Relaxed point defects in MgCdGe2As4 (I-4)

Each is one defect in a periodic cell, named by the atoms that it adds and removes. Nearby atoms may have rearranged, and its site needn't be the most stable one. Unless it was free, the lattice is the bulk crystal's, which may come from another functional.

One As vacancy (As23Cd6Ge12Mg6, charge +3), relaxed in r2SCAN+rVV10:
47
Lattice="2.9747 -8.9241 -5.571 2.9747 8.9241 -5.571 8.9241 -2.9747 5.571" pbc="T T T"
Cd 5.91 -3.071 -8.402
As 7.553 -1.434 -7.017
As 4.457 1.273 -6.995
As 4.423 -4.596 -6.908
Ge 5.725 -0.453 -5.923
Mg 2.988 2.937 -5.597
Ge 5.888 -5.942 -5.54
Mg 8.899 -3.059 -5.514
As 10.613 -1.583 -4.276
As 4.678 4.416 -4.277
As 4.568 -7.483 -4.227
As 7.266 -4.503 -4.165
As 13.257 -4.487 -4.23
As 4.61 -1.477 -4.12
Ge 5.946 -8.891 -2.842
Cd 2.982 -5.962 -2.814
Ge 11.891 -3.06 -2.823
Ge 5.952 -3.037 -2.786
Cd 2.912 0.127 -2.814
Cd 8.884 -5.979 -2.698
Cd 9.222 -0.224 -2.585
Ge 5.77 3.33 -2.492
As 10.407 -4.301 -1.353
As 1.514 -1.617 -1.407
As 7.379 -1.631 -1.399
As 4.472 1.691 -1.358
As 10.461 1.682 -1.372
As 7.556 4.358 -1.381
As 10.468 -10.216 -1.344
As 7.359 -7.646 -1.298
As 4.442 -4.325 -1.349
Mg 6.139 -5.776 -0.084
Ge 8.951 -8.927 0.005
Mg 11.853 -5.934 0.037
Ge 3.009 -2.901 -0.013
Ge 8.92 -2.933 -0.009
Mg 5.969 0.046 -0.026
Ge 8.912 2.911 0.061
As 4.329 -1.407 1.349
As 10.226 -1.391 1.338
As 10.239 -7.428 1.404
As 7.623 -4.402 1.437
As 7.539 1.473 1.421
Ge 8.954 -5.92 2.777
Cd 5.991 -2.826 2.757
Ge 8.918 0.037 2.796
Mg 8.913 -3.012 5.524

One As vacancy (As23Cd6Ge12Mg6, charge -3), relaxed in r2SCAN+rVV10:
47
Lattice="2.9747 -8.9241 -5.571 2.9747 8.9241 -5.571 8.9241 -2.9747 5.571" pbc="T T T"
Mg 5.96 -0.01 -11.129
Cd 6.032 -3.108 -8.398
Ge 8.924 -0.069 -8.356
Cd 5.833 2.963 -8.222
As 7.439 -1.387 -6.973
As 4.413 -4.612 -6.909
As 4.458 1.202 -6.811
Ge 11.853 -0.013 -5.556
Mg 3.014 3.003 -5.625
Ge 5.934 5.915 -5.564
Ge 5.908 -5.993 -5.528
Mg 2.991 -2.897 -5.543
Mg 8.945 -2.91 -5.534
Ge 6.3 0.198 -5.392
Mg 8.689 2.603 -5.243
As 7.274 -4.451 -4.197
As 13.283 -4.485 -4.158
As 4.747 -1.489 -4.227
As 4.758 4.315 -4.196
As 4.557 -7.458 -4.104
As 10.501 -1.403 -4.086
Cd 8.669 0.538 -3.277
Ge 6.25 2.713 -2.867
Cd 8.907 -5.968 -2.778
Ge 11.921 -2.946 -2.798
Cd 3.072 -0.008 -2.815
Cd 8.897 5.879 -2.783
Ge 5.942 -3.02 -2.747
As 7.482 -1.515 -1.578
As 10.406 -10.272 -1.373
As 7.359 -7.577 -1.353
As 10.409 -4.281 -1.383
As 1.488 -1.635 -1.412
As 10.377 1.647 -1.412
As 4.47 1.718 -1.387
As 7.38 4.318 -1.296
As 4.521 -4.406 -1.235
Ge 8.881 -2.892 -0.081
Mg 5.937 0.016 -0.103
Ge 8.957 3.022 0.005
As 7.503 -4.523 1.24
As 4.342 -1.469 1.325
As 7.593 1.466 1.348
As 10.255 -7.393 1.373
As 10.273 -1.465 1.363
Ge 8.874 -5.913 2.749
Ge 8.916 -0.007 2.782

One As vacancy (As23Cd6Ge12Mg6, charge +1), loosely relaxed in r2SCAN+rVV10:
47
Lattice="2.9747 -8.9241 -5.571 2.9747 8.9241 -5.571 8.9241 -2.9747 5.571" pbc="T T T"
Ge 8.918 -0.044 -8.356
Cd 5.905 2.957 -8.376
Cd 5.932 -2.971 -8.311
As 4.437 -4.629 -6.93
As 7.437 -1.308 -6.942
As 4.519 1.312 -6.873
Mg 3.02 -2.912 -5.554
Mg 8.849 -2.943 -5.561
Ge 5.921 -5.951 -5.547
Mg 8.811 2.864 -5.526
Ge 6.267 0.25 -5.385
As 4.774 -1.46 -4.287
As 4.6 4.421 -4.259
As 4.616 -7.482 -4.188
As 7.29 -4.485 -4.18
As 13.262 -4.461 -4.218
As 10.647 -1.591 -4.246
Cd 3.028 -0.072 -2.907
Ge 5.92 -3.012 -2.806
Cd 8.904 -5.982 -2.741
Ge 11.972 -3.009 -2.716
Cd 9.084 -0.177 -2.719
Ge 5.805 3.189 -2.618
As 10.433 -10.243 -1.375
As 4.439 -4.345 -1.351
As 10.417 -4.314 -1.365
As 1.471 -1.621 -1.419
As 7.367 -1.647 -1.405
As 4.446 1.633 -1.414
As 10.39 1.677 -1.438
As 7.452 4.355 -1.36
As 7.371 -7.618 -1.333
Mg 11.846 -0.041 -0.075
Ge 8.938 -8.914 -0.005
Ge 8.889 -2.98 -0.027
Ge 2.96 -2.944 -0.026
Mg 5.936 0.024 -0.032
Ge 8.903 2.955 0.04
As 10.272 -7.398 1.348
As 7.528 -4.512 1.338
As 4.311 -1.458 1.344
As 10.239 -1.496 1.361
As 7.568 1.445 1.388
Ge 8.929 -5.933 2.735
Cd 5.973 -2.924 2.744
Ge 8.934 -0.015 2.778
Mg 8.933 -2.969 5.548

One As vacancy (As23Cd6Ge12Mg6, charge -1), relaxed in r2SCAN+rVV10:
47
Lattice="2.9747 -8.9241 -5.571 2.9747 8.9241 -5.571 8.9241 -2.9747 5.571" pbc="T T T"
Cd 5.963 -3.067 -8.427
Ge 8.946 -0.051 -8.375
Cd 5.941 2.938 -8.351
As 7.403 -1.352 -7.052
As 4.446 -4.622 -6.931
As 4.452 1.309 -6.872
Ge 6.041 -5.973 -5.659
Mg 2.975 -8.887 -5.572
Mg 8.824 -2.895 -5.583
Mg 3.027 -2.911 -5.543
Ge 6.279 0.225 -5.532
Mg 8.355 2.603 -5.164
As 4.781 -1.449 -4.285
As 4.684 -7.455 -4.237
As 7.313 -4.475 -4.199
As 13.25 -4.434 -4.176
As 10.592 -1.538 -4.233
As 4.711 4.387 -4.209
Ge 6.349 2.943 -2.976
Cd 3.085 -0.008 -2.863
Ge 5.922 -3.044 -2.807
Cd 8.831 -6.007 -2.683
Ge 11.922 -2.977 -2.738
Cd 9.099 -0.114 -2.641
As 4.63 1.716 -1.564
As 10.4 -10.216 -1.377
As 10.399 -4.316 -1.356
As 7.368 -1.658 -1.403
As 1.48 -1.586 -1.426
As 10.393 1.736 -1.352
As 4.483 -4.377 -1.286
As 7.37 4.427 -1.303
As 7.23 -7.558 -1.213
Mg 5.918 0.054 -0.069
Ge 8.898 -8.871 0.004
Ge 2.94 -2.966 -0.033
Ge 8.85 -3.007 0.003
Mg 11.893 0.017 0.004
Ge 8.848 3.075 0.032
As 7.448 -4.599 1.287
As 4.348 -1.466 1.322
As 10.274 -7.391 1.383
As 10.219 -1.495 1.373
As 7.547 1.484 1.389
Ge 8.909 -5.902 2.745
Cd 5.963 -2.991 2.782
Ge 8.915 0.012 2.777

One As vacancy (As23Cd6Ge12Mg6, charge +2, atomic moments summing to 0.5 μB), relaxed in r2SCAN+rVV10:
47
Lattice="2.9747 -8.9241 -5.571 2.9747 8.9241 -5.571 8.9241 -2.9747 5.571" pbc="T T T"
Cd 5.892 -3.013 -8.381
As 7.52 -1.391 -7.022
As 4.465 1.318 -6.978
As 4.435 -4.61 -6.924
Ge 5.873 -0.22 -5.739
Ge 5.947 -5.937 -5.583
Mg 8.89 -3.02 -5.558
Mg 2.996 2.972 -5.577
As 10.584 -1.554 -4.26
As 4.616 -7.47 -4.247
As 7.285 -4.48 -4.181
As 13.246 -4.446 -4.223
As 4.618 -1.503 -4.156
As 4.667 4.428 -4.203
Ge 5.961 -8.902 -2.832
Cd 2.989 -5.959 -2.842
Ge 5.942 -3.037 -2.783
Ge 11.892 -3.023 -2.788
Cd 2.948 0.058 -2.798
Cd 8.897 -5.974 -2.731
Ge 5.971 3.045 -2.737
Cd 9.149 -0.181 -2.6
As 10.439 -10.217 -1.359
As 10.404 -4.296 -1.354
As 1.486 -1.625 -1.385
As 7.364 -1.638 -1.383
As 4.499 1.666 -1.405
As 10.447 1.684 -1.375
As 7.467 4.323 -1.362
As 7.357 -7.608 -1.308
As 4.432 -4.332 -1.34
Ge 8.929 -8.913 0.002
Mg 6.015 -5.861 0.012
Mg 11.87 -5.934 0.005
Ge 2.974 -2.927 0.011
Ge 8.91 -2.942 -0.002
Mg 5.937 0.04 -0.015
Ge 8.912 2.957 0.035
As 10.247 -7.416 1.382
As 7.597 -4.427 1.424
As 4.337 -1.444 1.369
As 10.242 -1.429 1.355
As 7.562 1.474 1.394
Ge 8.948 -5.926 2.773
Cd 5.955 -2.91 2.817
Ge 8.916 0.022 2.782
Mg 8.913 -2.976 5.535

One As vacancy (As23Cd6Ge12Mg6, charge -2, atomic moments summing to 0.5 μB), relaxed in r2SCAN+rVV10:
47
Lattice="2.9747 -8.9241 -5.571 2.9747 8.9241 -5.571 8.9241 -2.9747 5.571" pbc="T T T"
Cd 5.993 -3.088 -8.408
Ge 8.936 -0.07 -8.363
Cd 5.875 2.948 -8.28
As 7.452 -1.408 -7.004
As 4.43 -4.626 -6.918
As 4.479 1.243 -6.819
Mg 2.988 -8.925 -5.564
Ge 5.964 -5.988 -5.575
Mg 3.006 -2.91 -5.553
Ge 5.929 5.91 -5.566
Mg 8.924 -2.9 -5.51
Ge 11.865 -0.001 -5.55
Ge 6.311 0.146 -5.44
Mg 8.655 2.641 -5.237
As 4.613 -7.463 -4.158
As 7.285 -4.46 -4.194
As 13.259 -4.445 -4.16
As 4.751 -1.489 -4.244
As 4.721 4.324 -4.2
As 10.511 -1.398 -4.093
Cd 8.594 0.432 -3.173
Ge 6.283 2.825 -2.861
Cd 8.888 -5.982 -2.756
Ge 5.932 -3.034 -2.76
Ge 11.912 -2.936 -2.759
Cd 3.075 -0.017 -2.826
Cd 8.915 5.904 -2.776
As 7.446 -1.554 -1.539
As 10.409 -10.258 -1.367
As 10.408 -4.296 -1.376
As 1.491 -1.636 -1.404
As 4.538 1.701 -1.438
As 10.344 1.658 -1.442
As 7.333 -7.584 -1.311
As 4.508 -4.409 -1.252
As 7.389 4.374 -1.271
Ge 8.882 -2.918 -0.067
Mg 5.94 0.007 -0.078
Mg 11.897 0.017 -0.057
Ge 8.935 3.036 0.014
As 7.511 -4.523 1.271
As 4.344 -1.483 1.329
As 10.27 -7.393 1.369
As 10.257 -1.477 1.373
As 7.583 1.469 1.36
Ge 8.895 -5.919 2.75
Ge 8.913 -0.003 2.783

One Mg vacancy (As24Cd6Ge12Mg5, charge -2), loosely relaxed in r2SCAN+rVV10:
47
Lattice="2.9747 -8.9241 -5.571 2.9747 8.9241 -5.571 8.9241 -2.9747 5.571" pbc="T T T"
Cd 5.889 -2.855 -8.503
As 4.474 -4.576 -7.018
As 7.44 -1.331 -6.966
As 4.435 1.335 -6.98
Ge 5.888 -5.964 -5.583
Mg 2.982 -3.004 -5.573
Mg 8.924 -2.984 -5.614
Ge 5.912 -0.01 -5.588
Mg 2.981 2.97 -5.574
As 4.485 -7.661 -4.492
As 13.351 -4.244 -4.459
As 7.263 -4.447 -4.225
As 4.568 -1.491 -4.153
As 10.546 -1.513 -4.204
As 7.266 1.5 -4.216
As 4.624 4.448 -4.197
Ge 5.895 -8.886 -2.869
Cd 3.044 -6.068 -2.94
Ge 11.936 -3.022 -2.865
Cd 8.914 -5.951 -2.793
Ge 5.939 -2.99 -2.794
Cd 8.907 -0.007 -2.788
Ge 5.948 2.967 -2.786
Cd 2.852 -0.065 -2.646
As 7.401 -7.61 -1.395
As 4.46 -4.351 -1.418
As 10.451 -4.313 -1.385
As 4.467 1.646 -1.363
As 10.426 1.632 -1.38
As 7.452 4.28 -1.37
As 7.408 -1.662 -1.349
As 10.649 -10.345 -1.102
As 1.291 -1.542 -1.095
Ge 8.941 -8.958 -0.033
Mg 5.966 -5.942 0.003
Ge 2.976 -2.961 -0.018
Ge 8.942 -2.991 0.017
Mg 5.921 -0.007 0.027
Ge 8.976 2.987 0.038
As 10.246 -7.422 1.384
As 7.6 -4.487 1.411
As 4.341 -1.515 1.449
As 10.267 -1.466 1.396
As 7.599 1.456 1.38
Ge 8.885 -0.034 2.836
Ge 8.983 -5.921 2.851
Cd 6.093 -2.903 2.94

One Mg vacancy (As24Cd6Ge12Mg5, charge -1, atomic moments summing to 0.6 μB), loosely relaxed in r2SCAN+rVV10:
47
Lattice="2.9747 -8.9241 -5.571 2.9747 8.9241 -5.571 8.9241 -2.9747 5.571" pbc="T T T"
Cd 5.901 -2.863 -8.509
As 4.484 -4.568 -7.016
As 7.417 -1.326 -6.966
As 4.447 1.344 -6.976
Ge 5.904 -5.967 -5.579
Mg 2.986 -3.006 -5.568
Mg 8.916 -2.985 -5.615
Ge 5.903 -0.006 -5.567
Ge 11.904 -0.023 -5.562
Mg 2.978 2.971 -5.577
As 4.485 -7.668 -4.522
As 13.358 -4.214 -4.479
As 7.258 -4.441 -4.221
As 10.547 -1.525 -4.199
As 7.271 1.501 -4.219
As 4.628 4.439 -4.203
As 4.566 -1.498 -4.148
Cd 3.047 -6.074 -2.944
Ge 5.883 -8.882 -2.84
Cd 8.922 -5.941 -2.798
Ge 5.938 -2.986 -2.781
Ge 11.944 -3.021 -2.836
Cd 8.893 -0.009 -2.784
Ge 5.952 2.96 -2.775
Cd 2.851 -0.069 -2.655
As 7.416 -7.602 -1.399
As 4.459 -4.356 -1.423
As 10.454 -4.321 -1.381
As 4.466 1.637 -1.372
As 10.426 1.625 -1.389
As 7.448 4.284 -1.37
As 7.414 -1.664 -1.346
As 10.587 -10.349 -1.144
As 1.299 -1.54 -1.097
Mg 5.963 -5.941 0.005
Ge 2.977 -2.972 -0.011
Ge 8.946 -2.992 0.017
Mg 5.938 0.002 0.024
Ge 8.989 2.985 0.039
As 10.252 -7.415 1.396
As 7.607 -4.494 1.399
As 4.325 -1.489 1.431
As 10.269 -1.467 1.392
As 7.61 1.462 1.387
Ge 8.977 -5.918 2.862
Cd 6.064 -2.933 2.895
Ge 8.91 -0.041 2.854

One Cd vacancy (As24Cd5Ge12Mg6, charge -2), loosely relaxed in r2SCAN+rVV10:
47
Lattice="2.9747 -8.9241 -5.571 2.9747 8.9241 -5.571 8.9241 -2.9747 5.571" pbc="T T T"
Cd 5.951 -2.977 -8.353
As 4.692 1.418 -7.222
As 4.454 -4.614 -6.901
As 7.49 -1.355 -6.928
Mg 3.107 2.901 -5.744
Mg 8.96 -2.993 -5.581
Ge 5.916 0.013 -5.645
Ge 5.928 -6.001 -5.501
Mg 3.028 -8.773 -5.387
Mg 2.91 -3.103 -5.403
As 7.306 -4.427 -4.212
As 13.225 -4.433 -4.196
As 4.622 -1.509 -4.223
As 10.59 -1.545 -4.203
As 7.292 1.502 -4.243
As 4.599 4.442 -4.239
As 4.517 -7.21 -3.893
Ge 5.912 -8.9 -2.818
Ge 5.912 -3.016 -2.788
Cd 2.953 -0.032 -2.785
Cd 8.939 -0.002 -2.826
Ge 5.942 2.961 -2.83
Cd 8.914 -5.929 -2.742
Ge 11.945 -2.962 -2.73
As 4.222 -4.392 -1.676
As 7.418 -1.664 -1.393
As 4.475 1.639 -1.376
As 10.439 1.642 -1.372
As 7.431 4.285 -1.398
As 10.449 -10.239 -1.342
As 7.41 -7.612 -1.34
As 10.478 -4.334 -1.298
As 1.386 -1.577 -1.305
Mg 5.804 -5.878 -0.191
Ge 2.987 -2.99 -0.088
Ge 8.924 -2.981 -0.002
Mg 5.96 -0.006 -0.015
Ge 8.929 2.958 0.003
Ge 8.971 -8.86 0.085
As 7.535 -4.501 1.302
As 4.288 -1.463 1.339
As 10.3 -1.444 1.319
As 7.583 1.467 1.393
As 10.356 -7.605 1.697
Ge 8.922 -5.94 2.756
Cd 5.968 -2.942 2.774
Ge 8.96 0.003 2.787

One Cd vacancy (As24Cd5Ge12Mg6, charge -1, atomic moments summing to 0.5 μB), loosely relaxed in r2SCAN+rVV10:
47
Lattice="2.9747 -8.9241 -5.571 2.9747 8.9241 -5.571 8.9241 -2.9747 5.571" pbc="T T T"
Mg 6.008 0.131 -10.936
Cd 5.951 -2.979 -8.361
As 4.628 1.451 -7.226
As 4.469 -4.623 -6.906
As 7.488 -1.343 -6.95
Ge 5.937 0.041 -5.676
Mg 3.084 2.904 -5.7
Mg 8.935 -2.988 -5.584
Ge 5.944 -6.022 -5.523
Mg 2.984 -3.057 -5.455
Ge 11.943 0.011 -5.498
As 7.29 1.512 -4.253
As 7.283 -4.431 -4.211
As 13.213 -4.438 -4.191
As 10.578 -1.553 -4.194
As 4.644 -1.471 -4.233
As 4.611 4.449 -4.237
As 4.559 -7.224 -3.911
Ge 5.939 -8.912 -2.83
Cd 8.901 -5.943 -2.76
Ge 5.91 -3.01 -2.777
Cd 2.96 -0.02 -2.791
Cd 8.931 -0.009 -2.829
Ge 5.946 2.964 -2.828
Ge 11.93 -2.983 -2.72
Ge 11.877 2.997 -2.741
As 4.206 -4.386 -1.67
As 7.414 -1.659 -1.385
As 4.493 1.63 -1.384
As 10.418 1.625 -1.35
As 7.419 4.292 -1.388
As 10.472 -10.273 -1.333
As 7.412 -7.609 -1.337
As 10.45 -4.352 -1.31
As 1.408 -1.561 -1.296
Mg 5.816 -5.892 -0.183
Ge 2.993 -2.979 -0.074
Ge 8.927 -2.987 0
Mg 5.961 -0.003 -0.006
Ge 8.914 2.964 0.009
As 7.553 -4.521 1.303
As 4.311 -1.48 1.347
As 10.278 -1.452 1.336
As 7.588 1.463 1.4
As 10.326 -7.508 1.606
Cd 5.969 -2.966 2.788
Ge 8.956 0 2.8

One Ge vacancy (As24Cd6Ge11Mg6, charge -4), relaxed in r2SCAN+rVV10:
47
Lattice="2.9747 -8.9241 -5.571 2.9747 8.9241 -5.571 8.9241 -2.9747 5.571" pbc="T T T"
Cd 6.051 -3.147 -8.521
Ge 8.911 -0.019 -8.354
Cd 5.899 2.993 -8.198
As 4.422 -4.624 -6.952
As 7.485 -1.452 -6.992
As 4.459 1.281 -6.775
Mg 9.061 -3.175 -5.786
Ge 5.926 -6.1 -5.644
Ge 11.859 0.004 -5.567
Mg 14.844 -2.957 -5.548
Ge 6.147 -0.035 -5.493
Ge 5.843 5.997 -5.533
Mg 3.163 3.101 -5.356
Mg 8.733 2.876 -5.34
As 7.252 -4.469 -4.311
As 10.555 -1.586 -4.226
As 4.647 -1.547 -4.23
As 4.531 -7.439 -4.107
As 13.272 -4.47 -4.137
As 4.984 4.363 -4.016
As 7.029 1.547 -3.913
Cd 8.883 -5.975 -2.866
Cd 8.946 0.094 -2.907
Ge 5.966 -3.032 -2.809
Ge 11.955 -2.971 -2.747
Cd 3.125 0.089 -2.73
Ge 11.869 3.001 -2.744
Cd 8.756 5.943 -2.68
As 7.335 4.001 -1.661
As 4.558 1.949 -1.612
As 10.396 -10.24 -1.385
As 10.402 -4.319 -1.392
As 7.424 -1.616 -1.422
As 1.476 -1.536 -1.432
As 7.351 -7.531 -1.32
As 4.488 -4.27 -1.282
As 10.496 1.601 -1.284
Mg 5.844 0.17 -0.245
Ge 8.912 3.09 -0.091
Mg 11.884 -5.959 -0.01
Ge 8.88 -2.971 -0.012
As 4.344 -1.367 1.291
As 7.588 1.472 1.269
As 10.236 -7.413 1.409
As 7.532 -4.46 1.409
As 10.266 -1.462 1.35
Ge 8.898 0.014 2.739

One Ge vacancy (As24Cd6Ge11Mg6, charge -3, atomic moments summing to 0.5 μB), loosely relaxed in r2SCAN+rVV10:
47
Lattice="2.9747 -8.9241 -5.571 2.9747 8.9241 -5.571 8.9241 -2.9747 5.571" pbc="T T T"
Cd 6.042 -3.108 -8.404
Ge 8.917 -0.022 -8.357
Cd 5.902 2.997 -8.238
As 4.421 -4.636 -6.938
As 7.503 -1.411 -6.938
As 4.435 1.293 -6.839
Mg 9.064 -3.181 -5.771
Ge 5.923 -6.104 -5.626
Mg 14.862 -2.968 -5.554
Ge 11.873 0.001 -5.573
Ge 6.08 0.017 -5.513
Ge 5.914 5.93 -5.536
Mg 8.801 2.907 -5.394
Mg 3.088 3.026 -5.416
As 7.252 -4.47 -4.313
As 10.534 -1.56 -4.232
As 4.634 -1.516 -4.221
As 4.536 -7.452 -4.111
As 13.286 -4.469 -4.139
As 4.904 4.295 -4.06
As 7.025 1.663 -3.967
Cd 8.889 -5.971 -2.873
Cd 8.92 0.097 -2.86
Ge 5.978 -3.01 -2.835
Ge 11.927 -2.976 -2.77
Ge 11.888 2.995 -2.757
Cd 3.109 0.065 -2.668
Cd 8.787 5.938 -2.659
As 4.54 1.949 -1.596
As 7.364 4.007 -1.637
As 10.414 -10.244 -1.378
As 10.397 -4.316 -1.401
As 1.489 -1.601 -1.383
As 7.404 -1.603 -1.414
As 7.377 -7.547 -1.337
As 4.521 -4.292 -1.332
As 10.473 1.624 -1.306
Mg 5.821 0.167 -0.225
Ge 8.915 3.089 -0.066
Mg 11.89 -5.939 -0.017
Ge 8.891 -2.962 -0.017
As 4.349 -1.401 1.312
As 7.591 1.467 1.266
As 10.245 -7.406 1.388
As 7.554 -4.445 1.41
As 10.257 -1.49 1.389
Ge 8.896 0.016 2.743

One interstitial As atom (As25Cd6Ge12Mg6, charge +1), loosely relaxed in r2SCAN+rVV10:
49
Lattice="2.9747 -8.9241 -5.571 2.9747 8.9241 -5.571 8.9241 -2.9747 5.571" pbc="T T T"
Cd 5.93 2.948 -8.37
Cd 7.108 -2.916 -8.134
As 3.944 -4.774 -6.82
As 4.391 1.435 -6.838
As 7.819 -1.013 -6.706
Ge 5.852 -5.929 -5.688
Ge 11.872 -0.039 -5.581
Ge 5.925 0.05 -5.585
Mg 9.028 -2.995 -5.53
Mg 2.97 8.738 -5.482
As 7.267 -4.45 -4.369
As 4.916 4.365 -4.427
As 4.588 -7.47 -4.259
As 4.633 -1.532 -4.296
As 7.367 1.416 -4.199
As 13.083 -4.579 -4.058
As 10.587 -1.531 -4.14
As 1.889 5.106 -3.255
Ge 6.08 -8.81 -2.889
Cd 8.953 -5.891 -2.912
Ge 5.997 -2.996 -2.92
Cd 2.916 -0.078 -2.901
Ge 6.024 2.903 -2.89
Cd 8.813 5.856 -2.874
Ge 11.861 2.935 -2.817
Ge 11.878 -2.928 -2.65
Cd 8.96 -0.057 -2.714
As 4.341 1.712 -1.579
As 4.573 -4.33 -1.519
As 7.545 -7.528 -1.438
As 10.305 -4.24 -1.386
As 1.474 -1.695 -1.413
As 7.329 -1.634 -1.411
As 10.413 1.656 -1.363
As 7.338 4.261 -1.42
As 10.265 -10.511 -1.273
Ge 3.146 -2.951 -0.175
Mg 5.825 0.1 -0.197
Mg 5.945 -5.999 -0.072
Ge 8.786 -2.961 -0.01
Ge 8.804 2.918 -0.049
Mg 11.707 -5.808 0.057
Mg 11.772 0.129 0.185
As 7.536 -4.535 1.346
As 4.378 -1.423 1.277
As 7.479 1.377 1.316
As 10.228 -7.455 1.37
As 10.146 -1.508 1.37
Ge 8.632 -0.252 2.793

One interstitial As atom (As25Cd6Ge12Mg6, charge +3), loosely relaxed in r2SCAN+rVV10:
49
Lattice="2.9747 -8.9241 -5.571 2.9747 8.9241 -5.571 8.9241 -2.9747 5.571" pbc="T T T"
Ge 8.776 -0.06 -8.356
Cd 5.897 2.989 -8.382
Cd 5.864 -3.035 -8.305
As 4.391 1.359 -6.976
As 4.397 -4.668 -6.867
As 7.413 -1.416 -6.904
Ge 5.921 0.011 -5.697
Ge 5.913 -6.011 -5.539
Mg 14.818 -3.055 -5.511
Mg 2.962 -2.971 -5.543
Ge 11.978 -0.14 -5.52
Ge 5.852 5.946 -5.51
Mg 8.828 -3.025 -5.43
As 9.583 1.894 -4.611
As 4.532 -1.349 -4.255
As 4.538 -7.481 -4.179
As 10.521 -1.532 -4.157
As 4.538 4.418 -4.171
As 7.135 -4.474 -4.052
As 13.174 -4.486 -4.134
As 7.21 1.416 -4.105
Cd 9.063 -5.956 -2.858
Ge 11.859 -2.993 -2.773
Ge 5.711 -2.879 -2.847
Cd 8.747 5.944 -2.753
Cd 2.891 0.027 -2.728
Ge 11.867 2.89 -2.703
Ge 5.916 3.071 -2.734
Cd 8.83 -0.183 -2.616
As 10.427 -10.372 -1.39
As 7.45 -7.729 -1.363
As 4.356 -4.273 -1.364
As 4.468 1.639 -1.379
As 10.403 -4.312 -1.326
As 1.421 -1.659 -1.348
As 7.252 -1.744 -1.311
As 10.327 1.592 -1.306
As 7.359 4.315 -1.253
Mg 6.768 -5.094 -1.209
Ge 8.868 -3.003 0.001
Mg 11.836 -0.06 0.035
Mg 5.86 -0.013 0.013
Ge 8.871 2.954 0.065
As 10.213 -7.41 1.358
As 7.472 -4.559 1.429
As 10.156 -1.515 1.41
As 4.224 -1.446 1.39
As 7.56 1.369 1.366
Ge 8.886 -0.033 2.839

One interstitial As atom (As25Cd6Ge12Mg6, charge -1), loosely relaxed in r2SCAN+rVV10:
49
Lattice="2.9747 -8.9241 -5.571 2.9747 8.9241 -5.571 8.9241 -2.9747 5.571" pbc="T T T"
Cd 6.042 -3.021 -8.388
Ge 8.948 -0.058 -8.381
As 4.559 -4.755 -7.035
As 7.453 -1.314 -6.932
As 4.424 1.614 -6.762
Ge 5.922 -6.091 -5.567
Mg 8.872 -2.973 -5.56
Ge 5.946 0.072 -5.622
Mg 2.949 3.183 -5.288
As 4.537 -7.667 -4.277
As 4.603 -1.506 -4.342
As 10.556 -1.443 -4.285
As 7.238 -4.49 -4.234
As 7.298 1.54 -4.193
As 4.828 4.471 -4.091
As 12.934 -4.35 -3.529
Cd 2.983 -5.964 -2.923
Ge 5.908 -2.973 -2.872
Cd 3.007 0.031 -2.928
Cd 8.856 -0.013 -2.868
Ge 6.058 2.952 -2.679
Cd 8.801 -5.844 -2.611
Cd 8.953 5.826 -2.63
Ge 11.734 -2.585 -2.543
As 11.016 1.206 -1.978
As 4.538 -4.365 -1.438
As 1.632 -1.651 -1.447
As 7.342 -1.606 -1.411
As 4.502 1.582 -1.391
As 7.385 -7.649 -1.329
As 10.302 -4.096 -1.302
As 10.501 -10.431 -1.217
As 7.417 4.261 -1.161
Mg 12.117 -5.762 -0.558
As 10.88 2.725 -0.135
Ge 9.014 -8.927 -0.047
Mg 5.991 -5.949 0.025
Ge 3.106 -2.998 -0.034
Mg 5.934 0 0.046
Ge 8.751 -2.926 0.068
Mg 11.691 5.413 0.113
Ge 8.676 3.086 0.559
As 10.611 -7.356 0.94
As 10.173 -1.428 1.337
As 4.415 -1.544 1.442
As 7.622 -4.548 1.452
As 7.397 1.379 1.674
Ge 9.311 -6.017 2.48
Ge 8.889 -0.122 2.885

One interstitial As atom (As25Cd6Ge12Mg6, charge -3), loosely relaxed in r2SCAN+rVV10:
49
Lattice="2.9747 -8.9241 -5.571 2.9747 8.9241 -5.571 8.9241 -2.9747 5.571" pbc="T T T"
Mg 5.976 -0.041 -11.08
Ge 8.811 -0.136 -8.259
Cd 5.939 -3.154 -8.174
As 4.498 1.368 -6.947
As 7.49 -1.52 -6.758
As 4.476 -4.769 -6.663
Ge 5.514 -6.941 -6.034
As 7.754 -6.239 -5.676
Ge 11.867 -0.151 -5.611
Ge 6.013 0.013 -5.583
Mg 3.02 2.943 -5.527
Ge 5.779 5.93 -5.547
Mg 8.692 -3.506 -5.431
Mg 3.075 -3.003 -5.437
As 7.705 1.589 -4.704
As 10.492 -1.711 -4.262
As 13.334 -4.526 -4.129
As 4.541 -1.294 -4.131
As 4.679 4.341 -4.095
As 4.415 -7.545 -3.898
As 6.887 -4.324 -3.714
Ge 6.468 2.948 -3.098
Cd 8.929 0.007 -2.921
Ge 11.97 -2.99 -2.777
Cd 2.955 -5.731 -2.683
Cd 8.982 -5.497 -2.702
Ge 5.949 -2.5 -2.564
Cd 2.865 0.285 -2.611
As 5.361 1.206 -1.949
As 7.658 -7.775 -1.672
As 1.409 -1.655 -1.454
As 10.51 -10.295 -1.394
As 10.47 1.569 -1.399
As 7.607 4.382 -1.431
As 4.461 -4.034 -1.341
As 10.608 -4.187 -1.144
As 7.35 -1.141 -1.092
Mg 6.249 -5.807 -0.718
Ge 8.908 -2.797 -0.047
Ge 9.012 2.958 -0.016
Mg 5.78 0.317 0.533
As 7.588 -4.489 1.175
As 10.182 -7.448 1.301
As 4.147 -1.491 1.362
As 10.189 -1.318 1.413
As 7.632 1.714 1.564
Cd 6.041 -2.911 2.63
Ge 8.849 -5.958 2.697
Ge 8.944 0.173 2.878
